Relaxed structures from a DFT study of a stack of MoS2, WS2 and MoS2 (bottom to top) in AbA CaC AcA stacking; sites lettered from the bottom, anions in capitals, strained to a common lattice

They can include metastable forms, forms that only their symmetry keeps from distorting, and reference structures, such as a clean host or a free molecule. Many lattices were held, and may come from another functional.

A free-standing sheet (2 Mo, 6 S and 1 W atoms), relaxed in r2SCAN+rVV10:
9
Lattice="2.747 -1.586 0 2.747 1.586 0 0 0 30" pbc="T T F"
S 0 0 7.202
Mo 1.831 0 8.761
S 0 0 10.319
S 3.663 0 13.429
W 0 0 14.995
S 3.663 0 16.56
S 0 0 19.686
Mo 3.663 0 21.245
S 0 0 22.803

A free-standing sheet (2 Mo, 6 S and 1 W atoms), relaxed in rev-vdW-DF2:
9
Lattice="2.7415 -1.5828 0 2.7415 1.5828 0 0 0 30" pbc="T T F"
S 0 0 7.237
Mo 1.828 0 8.808
S 0 0 10.379
S 3.655 0 13.413
W 0 0 14.994
S 3.655 0 16.576
S 0 0 19.627
Mo 3.655 0 21.199
S 0 0 22.769

A free-standing sheet (2 Mo, 6 S and 1 W atoms), relaxed in optB86b-vdW:
9
Lattice="2.7398 -1.5818 0 2.7398 1.5818 0 0 0 30" pbc="T T F"
S 0 0 7.218
Mo 1.827 0 8.789
S 0 0 10.361
S 3.653 0 13.413
W 0 0 14.995
S 3.653 0 16.578
S 0 0 19.643
Mo 3.653 0 21.216
S 0 0 22.786

A free-standing sheet (2 Mo, 6 S and 1 W atoms), relaxed in LDA:
9
Lattice="2.7055 -1.562 0 2.7055 1.562 0 0 0 30" pbc="T T F"
S 0 0 7.396
Mo 1.804 0 8.952
S 0 0 10.509
S 3.607 0 13.423
W 0 0 14.992
S 3.607 0 16.562
S 0 0 19.498
Mo 3.607 0 21.056
S 0 0 22.611
